Relaxed surfaces of AsTe4Mo2 (P-3m1)

Miller indices refer to the conventional cell with roughly a = 3.5 Å, c = 32.4 Å. A slab's termination, or an adsorbate's site, needn't be the most stable one. Unless it was free, the lattice is the bulk crystal's, which may come from another functional.

A (0001) slab (2 As, 4 Mo and 8 Te atoms), relaxed in r2SCAN+rVV10:
14
Lattice="3.5471 0 0 -1.7736 3.0719 0 0 0 44.0233" pbc="T T F"
Te 1.774 1.024 7.283
Mo 0 2.048 9.073
Te 1.774 1.024 10.867
Te 0 2.048 14.372
Mo 1.774 1.024 16.165
Te 0 2.048 17.959
As 1.774 1.024 21.322
As 0 2.048 22.701
Te 1.774 1.024 26.065
Mo 0 2.048 27.858
Te 1.774 1.024 29.651
Te 0 2.048 33.156
Mo 1.774 1.024 34.95
Te 0 2.048 36.741
